Relaxed surfaces of ScAl7N8 (Cm)

Miller indices refer to the conventional cell with roughly a = 10.1 Å, b = 6.4 Å, c = 7.5 Å, beta = 132.5°. A slab's termination, or an adsorbate's site, needn't be the most stable one. Unless it was free, the lattice is the bulk crystal's, which may come from another functional.

A (001) slab (14 Al, 16 N and 2 Sc atoms), relaxed in RPBE with the first 20 atoms held:
32
Lattice="6.0154 0 0 -2.6073 5.421 0 0 0 24.1624" pbc="T T F"
Sc -2.584 5.406 6.042
N 4.405 1.013 6.302
N -0.02 3.794 6.306
Al 1.494 2.843 6.61
Al 3.028 0.039 7.114
N 1.388 1.083 7.147
Al 4.685 2.675 7.114
N 3.034 3.7 7.147
Al 0.834 1.39 8.984
N -0.809 2.416 8.994
Al 2.517 4.067 8.984
N 0.88 5.103 8.994
N 2.236 2.376 9.802
Al 3.856 1.357 9.891
Al -0.517 4.107 9.906
N -2.162 5.141 9.91
Al 5.982 0.021 11.783
N 4.306 1.075 11.771
Sc 1.694 2.717 11.753
N -0.074 3.828 11.755
Al 2.933 0.029 12.653
N 1.283 0.971 12.745
Al 4.653 2.765 12.653
N 3.089 3.844 12.745
N -0.815 2.406 14.53
N 0.887 5.112 14.53
Al 0.818 1.35 14.633
Al 2.546 4.099 14.633
Al 3.687 1.464 15.118
Al -0.63 4.178 15.137
N 2.185 2.408 15.329
N -2.126 5.118 15.433

A (001) slab (14 Al, 16 N and 2 Sc atoms), relaxed in RPBE with the first 20 atoms held:
32
Lattice="6.0154 0 0 -2.6073 5.421 0 0 0 24.1624" pbc="T T F"
N -2.105 5.105 6.216
N 2.207 2.394 6.313
Al 3.709 1.45 6.501
Al -0.608 4.164 6.484
Al 0.843 1.335 7.023
Al 2.57 4.082 7.023
N -0.793 2.393 7.091
N 0.908 5.099 7.091
N 1.297 0.974 8.912
N 3.092 3.83 8.912
Al 2.954 0.018 8.952
Al 4.673 2.751 8.952
Al 5.982 0.021 9.879
N 4.306 1.075 9.892
Sc 1.694 2.717 9.91
N -0.074 3.828 9.908
Al 3.856 1.357 11.772
Al -0.517 4.107 11.756
N -2.162 5.141 11.753
N 2.236 2.376 11.86
N -0.811 2.417 12.635
N 0.878 5.104 12.635
Al 0.81 1.368 12.656
Al 2.526 4.098 12.656
Al 3.023 0.04 14.522
N 1.381 1.078 14.495
Al 4.683 2.679 14.522
N 3.035 3.709 14.495
Al 1.494 2.842 15.013
N 4.399 1.016 15.33
N -0.018 3.793 15.327
Sc -2.59 5.41 15.607

A (001) slab with H added as an adsorbate (14 Al, 1 H, 16 N and 2 Sc atoms, net moment 1 μB), relaxed in RPBE with the first 20 atoms held:
33
Lattice="6.0154 0 0 -2.6073 5.421 0 0 0 24.1624" pbc="T T F"
Sc -2.584 5.406 6.042
N 4.405 1.013 6.302
N -0.02 3.794 6.306
Al 1.494 2.843 6.61
Al 3.028 0.039 7.114
N 1.388 1.083 7.147
Al 4.685 2.675 7.114
N 3.034 3.7 7.147
Al 0.834 1.39 8.984
N -0.809 2.416 8.994
Al 2.517 4.067 8.984
N 0.88 5.103 8.994
N 2.236 2.376 9.802
Al 3.856 1.357 9.891
Al -0.517 4.107 9.906
N -2.162 5.141 9.91
Al 5.982 0.021 11.783
N 4.306 1.075 11.771
Sc 1.694 2.717 11.753
N -0.074 3.828 11.755
Al 2.937 0.013 12.679
Al 4.669 2.769 12.679
N 1.281 0.962 12.757
N 3.096 3.85 12.758
N -0.812 2.407 14.528
N 0.887 5.109 14.528
Al 0.826 1.387 14.579
Al 2.516 4.076 14.579
Al 3.696 1.458 15.109
N 2.19 2.405 15.313
N -2.11 5.108 15.441
Al -0.447 4.063 15.502
H -2.343 5.254 16.432

A (001) slab with H added as an adsorbate (14 Al, 1 H, 16 N and 2 Sc atoms, net moment 1 μB), relaxed in RPBE with the first 20 atoms held:
33
Lattice="6.0154 0 0 -2.6073 5.421 0 0 0 24.1624" pbc="T T F"
N -2.105 5.105 6.216
N 2.207 2.394 6.313
Al 3.709 1.45 6.501
Al -0.608 4.164 6.484
Al 0.843 1.335 7.023
Al 2.57 4.082 7.023
N -0.793 2.393 7.091
N 0.908 5.099 7.091
N 1.297 0.974 8.912
N 3.092 3.83 8.912
Al 2.954 0.018 8.952
Al 4.673 2.751 8.952
Al 5.982 0.021 9.879
N 4.306 1.075 9.892
Sc 1.694 2.717 9.91
N -0.074 3.828 9.908
Al 3.856 1.357 11.772
Al -0.517 4.107 11.756
N -2.162 5.141 11.753
N 2.236 2.376 11.86
N -0.813 2.404 12.642
N 0.889 5.111 12.642
Al 0.827 1.381 12.679
Al 2.523 4.077 12.68
Al 3.002 0.034 14.476
N 1.38 1.117 14.5
Al 4.679 2.701 14.476
N 3 3.693 14.5
N -0.124 3.86 15.321
N 4.417 1.005 15.366
Al 1.488 2.846 15.361
Sc -2.334 5.25 15.624
H 4.037 1.244 16.297

A (001) slab with H added as an adsorbate (14 Al, 1 H, 16 N and 2 Sc atoms, net moment 1 μB), relaxed in RPBE with the first 20 atoms held:
33
Lattice="6.0154 0 0 -2.6073 5.421 0 0 0 24.1624" pbc="T T F"
Sc -2.584 5.406 6.042
N 4.405 1.013 6.302
N -0.02 3.794 6.306
Al 1.494 2.843 6.61
Al 3.028 0.039 7.114
N 1.388 1.083 7.147
Al 4.685 2.675 7.114
N 3.034 3.7 7.147
Al 0.834 1.39 8.984
N -0.809 2.416 8.994
Al 2.517 4.067 8.984
N 0.88 5.103 8.994
N 2.236 2.376 9.802
Al 3.856 1.357 9.891
Al -0.517 4.107 9.906
N -2.162 5.141 9.91
Al 5.982 0.021 11.783
N 4.306 1.075 11.771
Sc 1.694 2.717 11.753
N -0.074 3.828 11.755
Al 2.947 0.014 12.689
Al 4.672 2.76 12.689
N 1.287 0.972 12.753
N 3.089 3.839 12.752
H -1.742 4.885 14.199
Al 0.828 1.433 14.61
N -0.806 2.405 14.556
Al 2.479 4.055 14.608
N 0.892 5.105 14.557
Al 3.71 1.449 15.138
N -2.018 5.052 15.195
N 2.204 2.398 15.356
Al -0.424 4.049 15.6

A (40-3) slab (35 Al, 40 N and 5 Sc atoms), relaxed in r2SCAN with the first 30 atoms held:
80
Lattice="6.3211 0 0 -3.1606 12.0649 0 0 0 26.3009" pbc="T T F"
Al 1.565 4.815 11.249
Al 4.756 4.815 11.249
N 0 3.751 11.301
N 3.161 3.735 11.375
N -1.671 10.625 11.833
N 1.671 10.625 11.833
Al 1.561 0.416 12.01
Al 4.76 0.416 12.01
Al 0 7.247 12.411
Al 3.161 7.293 12.353
N -1.595 6.207 12.559
N 1.595 6.207 12.559
N 0 0.87 12.94
N 3.161 1.017 12.892
Sc 0 2.885 13.18
Al 3.161 2.93 13.155
Al -1.595 9.8 13.529
Al 1.595 9.8 13.529
N 3.161 8.736 13.581
N 0 8.72 13.655
N 1.671 3.545 14.113
N 4.65 3.545 14.113
Al 1.599 5.401 14.291
Al 4.722 5.401 14.291
Al 3.161 0.213 14.633
Al 0 0.167 14.691
N -1.566 11.192 14.84
N 1.566 11.192 14.84
N 3.161 5.855 15.22
N 0 6.002 15.172
Al 1.508 2.162 7.803
N -1.558 8.401 8.084
N 1.59 8.391 8.075
Al 0.02 9.225 8.077
Al 3.173 9.18 8.286
N 3.035 2.995 8.364
N 0.06 3.076 8.389
Sc 3.178 4.898 8.382
N 0.021 10.893 8.938
Al -1.593 11.925 8.891
Al 0.025 4.717 9.049
N 3.177 10.826 9.157
Al 1.602 11.773 9.237
N 1.565 5.598 9.505
N 4.792 5.576 9.501
Al -1.542 7.432 9.686
Al 1.564 7.443 9.689
Al -0.02 2.251 10.058
Al 3.155 2.308 10.088
N 1.573 1.205 10.282
N 4.732 1.21 10.274
N 0.006 7.915 10.634
N 3.172 8.086 10.568
Sc -0.023 9.936 10.925
Al 3.174 9.97 10.97
Al -0.014 7.964 15.444
Sc 3.143 7.91 15.561
N 0.049 1.673 15.808
Al 1.641 2.71 15.794
Al 4.746 2.675 15.81
N 3.182 1.675 15.896
N -1.465 8.594 16.445
N 1.428 8.603 16.441
Al -1.511 10.497 16.672
Al 1.514 10.517 16.657
Al -0.054 5.239 16.91
Al 3.102 5.1 17.025
N 1.454 4.128 17.135
N 4.74 4.07 17.077
N 3.146 11.034 17.311
Al 0.251 0.711 17.474
N 0.006 11.195 17.456
Al -1.569 7.458 17.896
Al 1.492 7.463 17.886
Sc 3.267 1.061 17.979
N 3.121 6.719 17.979
N 5.055 2.92 18.157
N -0.039 6.587 18.186
Al 0.571 3.072 18.411
N 1.398 1.523 18.598

A (51-1) slab (49 Al, 56 N and 7 Sc atoms), relaxed in r2SCAN with the first 44 atoms held:
112
Lattice="9.752 0 0 3.0693 10.5133 0 0 0 26.8502" pbc="T T F"
Al 2.832 0.121 11.235
Al 4.355 5.391 11.298
N 10.66 6.436 11.299
N 8.989 1.231 11.445
Al 7.191 0.765 11.68
N 3.568 1.811 11.667
Sc 8.726 6.009 11.72
N 5.184 7.049 11.76
Al 2.279 3.138 12.078
Al 3.833 8.361 12.091
N 8.494 4.055 12.195
N 10.02 9.43 12.152
Al 6.674 3.742 12.52
Al 8.187 8.999 12.538
N 3.117 4.776 12.616
N 4.636 10.05 12.571
Al 1.804 6.13 12.931
Al 10.009 0.887 12.994
N 6.563 1.932 12.995
N 7.961 7.24 13.141
Sc 4.629 1.504 13.416
Al 6.163 6.773 13.376
N 2.54 7.82 13.363
N 1.087 2.544 13.456
Al 9.488 3.856 13.787
N 5.922 4.925 13.848
Al 11.003 9.147 13.774
N 7.466 10.064 13.891
Al 4.089 4.494 14.234
Al 5.646 9.751 14.216
N 8.771 0.271 14.312
N 10.291 5.545 14.267
Al 7.458 1.625 14.627
Al 8.981 6.895 14.69
N 5.535 7.94 14.691
N 3.864 2.735 14.837
Al 2.065 2.269 15.072
N 8.195 3.315 15.06
Sc 3.601 7.513 15.112
N 9.811 8.553 15.152
N 1.825 0.421 15.544
Al 6.906 4.642 15.47
Al 8.46 9.865 15.483
N 3.368 5.559 15.588
N 1.841 3.212 7.629
N 6.26 3.12 7.847
Sc 3.657 4.135 7.931
N 8.227 0.387 7.996
Al 9.877 9.819 7.978
Al 7.77 2.135 8.115
N 7.956 10.288 8.061
Al 10.122 4.025 8.225
Al 5.246 1.626 8.373
N 10.402 5.759 8.447
Al 6.136 9.729 8.581
N 5.443 8.07 8.785
Al 9.145 6.841 9.002
N 3.941 2.597 9.097
N 8.634 3.347 9.15
Al 2.175 2.256 9.193
N 9.716 8.571 9.328
Al 6.974 4.344 9.414
Al 3.861 7.457 9.378
N 1.972 0.421 9.49
N 3.481 5.669 9.576
Sc 9.629 0.077 9.708
N 7.624 6.192 9.817
Al 8.511 9.891 9.947
Al 1.668 5.361 9.981
N 6.091 1.077 10.164
Al 6.385 7.539 10.317
N 2.867 8.623 10.413
N 1.345 3.476 10.474
Al 4.913 2.474 10.653
Al 9.31 2.994 10.906
N 5.76 4.103 10.9
Al 10.852 8.255 10.88
N 7.138 9.222 10.905
N 6.175 1.012 15.798
Al 0.014 0.03 15.935
Al 11.263 5.245 15.958
N 7.766 6.298 15.968
Al 6.527 7.657 16.249
N 1.328 3.442 16.406
N 2.806 8.79 16.55
Al 5.001 2.271 16.739
N 7.244 9.349 16.706
N 5.666 4.104 16.792
Al 10.674 8.238 16.753
Sc 9.182 2.958 17.027
Al 2.81 0.088 17.233
Al 4.377 5.343 17.185
N 10.497 6.449 17.274
Al 7.116 0.815 17.439
N 9.023 0.852 17.474
N 5.193 6.977 17.496
N 3.435 1.746 17.619
Al 2.563 3.275 17.798
Al 8.612 6.118 17.754
Al 4.02 8.339 17.992
N 10.07 9.532 17.96
N 8.348 4.361 18.206
Al 6.717 3.626 18.265
N 6.186 1.958 18.403
N 3.051 4.91 18.423
Al 11.811 9.695 18.467
Al 2.059 6.414 18.633
Sc 8.167 9.47 18.607
N 5.372 9.428 18.653
N 7.918 7.483 18.888
Al 6.17 7.758 18.861
N 2.622 8.061 19.142

A (20-1) slab (21 Al, 24 N and 3 Sc atoms), relaxed in r2SCAN with the first 24 atoms held:
48
Lattice="6.3211 0 0 -3.1606 5.4817 0 0 0 29.9558" pbc="T T F"
Al 0 3.654 11.829
Al 1.595 0.941 11.856
Al 4.726 0.941 11.856
Al 3.161 3.637 11.901
N 0 5.477 12.346
N 0 0.012 12.42
N -1.566 2.752 12.469
N 1.566 2.752 12.469
Al 0 0.02 14.374
Al -1.561 2.74 14.378
Al 1.561 2.74 14.378
Sc 0 5.472 14.414
N 3.161 3.653 14.93
N 1.49 0.978 14.989
N 4.832 0.978 14.989
N 0 3.539 15.034
Al 3.161 3.646 16.848
Al 1.565 0.933 16.874
Al 4.756 0.933 16.874
Al 0 3.629 16.92
N 3.161 0.004 17.438
N 3.161 5.469 17.364
N 1.595 2.744 17.487
N 4.726 2.744 17.487
N -1.438 4.491 8.067
Sc -3.01 5.4 8.963
Al -1.565 2.946 9.214
Al -0.167 5.377 9.227
N 4.6 1.007 9.555
Al 1.619 2.739 9.82
N 1.615 0.969 9.999
N 0.069 3.612 10.005
N 3.16 3.609 10.036
Al 3.195 0.025 19.368
Al 1.601 2.73 19.378
Al 4.729 2.698 19.396
Sc 3.164 5.467 19.493
N 0.022 3.644 19.935
N 1.714 0.996 20.007
N 4.657 0.958 19.955
N 3.146 3.489 20.041
Al 1.676 0.661 21.842
Al -0.164 3.76 21.828
Al 4.757 0.909 21.907
Al 3.433 3.709 21.865
N -3.124 5.47 22.154
N -1.5 2.698 22.377
N 0.078 5.449 22.378

A (21-1) slab (42 Al, 48 N and 6 Sc atoms), relaxed in r2SCAN with the first 36 atoms held:
96
Lattice="9.752 0 0 3.5987 9.0737 0 0 0 26.7093" pbc="T T F"
N 6.563 3.269 11.342
N 10.839 4.035 11.38
N 7.743 8.559 11.398
N 3.368 7.726 11.455
Al 10.009 2.404 11.927
Sc 4.629 3.151 11.931
Al 6.906 6.901 11.871
Al 11.301 7.649 11.899
N 6.95 0.3 12.335
N 1.567 1.048 12.334
N 8.195 5.572 12.276
N 3.864 4.967 12.416
Al 5.117 0.16 12.897
Al 7.458 3.931 12.865
Al 2.065 4.713 12.873
Al 4.363 8.454 12.884
N 11.189 6.417 13.307
N 5.713 7.182 13.346
N 4.396 1.8 13.42
N 8.771 2.633 13.364
Al 7.934 0.975 13.837
Al 2.577 1.723 13.864
Al 4.884 5.551 13.893
Sc 9.256 6.299 13.896
N 12.821 8.72 14.241
N 1.825 3.447 14.3
N 6.193 4.195 14.299
N 8.49 8.115 14.382
Al 5.391 2.528 14.849
Al 12.085 7.078 14.831
Al 6.692 7.861 14.838
Al 9.744 3.307 14.862
N 2.465 0.49 15.272
N 6.741 1.256 15.311
N 3.646 5.78 15.329
N 9.023 4.948 15.385
N 4.062 1.586 7.49
N 5.778 6.546 7.508
Sc 7.548 5.681 7.637
Al 5.042 0.172 7.885
Al 2.459 1.646 8.312
Al 4.725 5.363 8.348
N 12.193 8.26 8.35
N 1.303 3.031 8.507
N 5.842 3.961 8.542
N 8.154 7.601 8.476
Al 4.991 2.4 8.904
Al 6.276 7.613 8.908
Al 9.433 3.127 9.23
Al 11.702 6.808 9.195
N 2.025 0.17 9.346
N 6.012 0.834 9.412
N 8.516 4.699 9.375
N 3.18 5.427 9.425
Sc 9.728 0.026 9.734
Al 2.291 3.809 9.885
Al 6.764 4.527 10.041
Al 9.041 8.211 10.067
N 3.561 2.458 10.252
N 8.945 1.836 10.432
N 5.935 6.272 10.381
N 10.337 6.93 10.459
Al 7.142 1.524 10.817
Al 2.845 0.793 10.92
Al 9.481 5.332 10.894
Al 4.133 6.129 10.992
Al 2.86 4.107 15.818
Al 7.184 4.806 15.834
Al 9.553 8.717 15.753
Sc 0.528 0.342 15.966
N 10.697 7.29 16.142
N 4.188 2.804 16.243
N 6.447 6.538 16.235
N 9.541 2.176 16.35
Al 3.485 1.13 16.743
Al 10.065 5.646 16.718
Al 7.742 1.857 16.908
Al 4.675 6.347 16.906
N 11.388 4.417 17.23
N 8.382 8.844 17.261
N 7.038 3.651 17.367
Al 7.527 7.238 17.585
N 4.268 8.087 17.639
Al 10.64 2.756 17.861
Sc 5.073 3.359 18.034
N 7.574 0.437 18.065
N 2.273 1.498 18.113
N 8.854 6.131 18.119
Al 10.124 7.857 18.123
N 4.301 5.128 18.252
Al 8.369 4.378 18.505
Al 2.522 5.434 18.508
Al 12.455 8.356 18.542
Al 5.623 8.873 18.606
N 11.512 6.941 19.062
N 9.481 3.192 19.192

A (001) slab (14 Al, 16 N and 2 Sc atoms), relaxed in r2SCAN+rVV10 with the first 16 atoms held:
32
Lattice="5.9222 0 0 -2.5559 5.3423 0 0 0 24.0363" pbc="T T F"
Al 0.823 1.37 10.198
N -0.793 2.383 10.207
Al 2.486 4.009 10.198
N 0.875 5.029 10.207
N 2.208 2.341 10.996
Al 3.8 1.337 11.089
Al -0.5 4.047 11.107
N -2.121 5.068 11.11
N 4.234 1.063 12.945
Sc 1.682 2.672 12.926
N -0.066 3.773 12.928
Al 5.885 0.023 12.956
Al 2.909 0.015 13.872
N 1.275 0.955 13.914
Al 4.608 2.712 13.872
N 3.055 3.78 13.914
Sc -2.507 5.312 7.281
N 4.344 0.995 7.558
N -0.026 3.748 7.563
Al 1.473 2.803 7.841
Al 2.981 0.045 8.357
N 1.37 1.075 8.391
Al 4.612 2.634 8.357
N 2.988 3.643 8.391
N -0.78 2.36 15.701
N 0.901 5.028 15.701
Al 0.829 1.318 15.771
Al 2.536 4.026 15.771
Al 3.664 1.423 16.305
Al -0.579 4.097 16.323
N 2.178 2.359 16.464
N -2.061 5.03 16.562

A (010) slab (28 Al, 32 N and 4 Sc atoms), relaxed in r2SCAN+rVV10:
64
Lattice="7.4161 0 0 -0.6582 7.3993 0 0 0 27.7106" pbc="T T F"
N 1.039 3.645 7.375
N 0.901 7.3 7.393
Al 1.673 1.772 7.486
Al 1.34 5.479 7.578
Sc 6.723 7.362 8.883
N 6.496 1.737 9.115
Al 0.294 3.097 9.11
N 5.343 5.913 9.145
N 2.384 5.373 9.179
N 2.096 2.201 9.255
Al 3.164 3.682 9.298
Al 3.738 6.595 9.421
N 4.484 3.463 10.539
Al 5.409 1.811 10.59
Al 5.727 4.901 10.625
N 4.078 0.424 10.742
Al 2.304 1.115 10.744
N 0.049 4.124 10.688
N 0.366 7.153 10.726
Al 1.268 5.558 10.759
Al 6.697 7.353 12.23
N 6.382 1.621 12.271
N 1.975 2.178 12.282
Al 0.274 3.014 12.252
Sc 3.394 3.692 12.283
N 2.357 5.453 12.276
N 5.392 5.893 12.28
Al 3.701 6.786 12.331
N 0.423 7.155 13.73
Al 2.328 1.175 13.842
N 0.038 4.103 13.812
Al 1.318 5.517 13.839
N 4.075 0.403 13.899
Al 5.355 1.817 13.872
Al 5.707 4.875 13.869
N 4.46 3.455 13.98
N 6.394 1.753 15.435
N 2.013 2.194 15.431
Al 0.322 3.086 15.38
N 2.344 5.321 15.439
N 5.354 5.878 15.428
Sc -0.643 7.392 15.428
Al 3.318 3.653 15.481
Al 3.653 6.714 15.459
N 4.086 0.425 17.023
Al 5.305 1.858 16.951
N 4.403 3.454 16.985
N 0.04 4.124 16.968
Al 5.683 4.815 16.966
Al 2.348 1.202 17.085
Al 1.372 5.511 17.121
N 0.446 7.163 17.171
Al 0.36 2.896 18.29
Al 6.543 7.382 18.413
N 6.421 1.674 18.531
N 5.475 5.9 18.455
N 1.964 2.213 18.566
N 2.459 5.436 18.596
Al 3.673 6.797 18.601
Sc 3.344 3.663 18.828
Al 5.377 1.779 20.132
Al 5.052 5.471 20.225
N 4.938 3.601 20.318
N 4.418 7.345 20.336

A (001) slab (21 Al, 24 N and 3 Sc atoms), relaxed in r2SCAN+rVV10 with the first 23 atoms held:
48
Lattice="5.9222 0 0 -2.5559 5.3423 0 0 0 29.5122" pbc="T T F"
Al 3.8 1.337 11.089
Al -0.5 4.047 11.107
N -2.121 5.068 11.11
N 4.234 1.063 12.945
Sc 1.682 2.672 12.926
N -0.066 3.773 12.928
Al 5.885 0.023 12.956
Al 2.909 0.015 13.872
N 1.275 0.955 13.914
Al 4.608 2.712 13.872
N 3.055 3.78 13.914
Al 0.795 1.343 15.674
N -0.816 2.363 15.683
Al 2.498 4.046 15.674
N 0.883 5.059 15.683
N -2.039 5.017 16.472
Al 3.732 1.38 16.583
N 2.111 2.402 16.586
Al -0.447 4.013 16.565
Sc 5.914 0.005 18.402
N 4.165 1.107 18.404
Al 1.639 2.699 18.432
N -0.012 3.74 18.421
Sc -2.525 5.323 7.28
N 4.33 1.003 7.58
N -0.021 3.745 7.586
Al 1.476 2.802 7.874
Al 2.97 0.046 8.374
N 1.355 1.067 8.4
Al 4.606 2.643 8.374
N 2.988 3.66 8.4
Al 0.791 1.349 10.206
N -0.8 2.386 10.232
Al 2.491 4.047 10.206
N 0.869 5.034 10.232
N 2.195 2.349 10.964
Al 2.899 0.059 19.294
Al 4.564 2.702 19.294
N 1.362 1.129 19.388
N 2.936 3.627 19.388
N -0.81 2.374 21.137
N 0.875 5.049 21.137
Al 0.823 1.375 21.242
Al 2.481 4.007 21.242
Al -0.603 4.112 21.74
Al 3.631 1.444 21.758
N -2.088 5.048 21.922
N 2.151 2.376 22.028
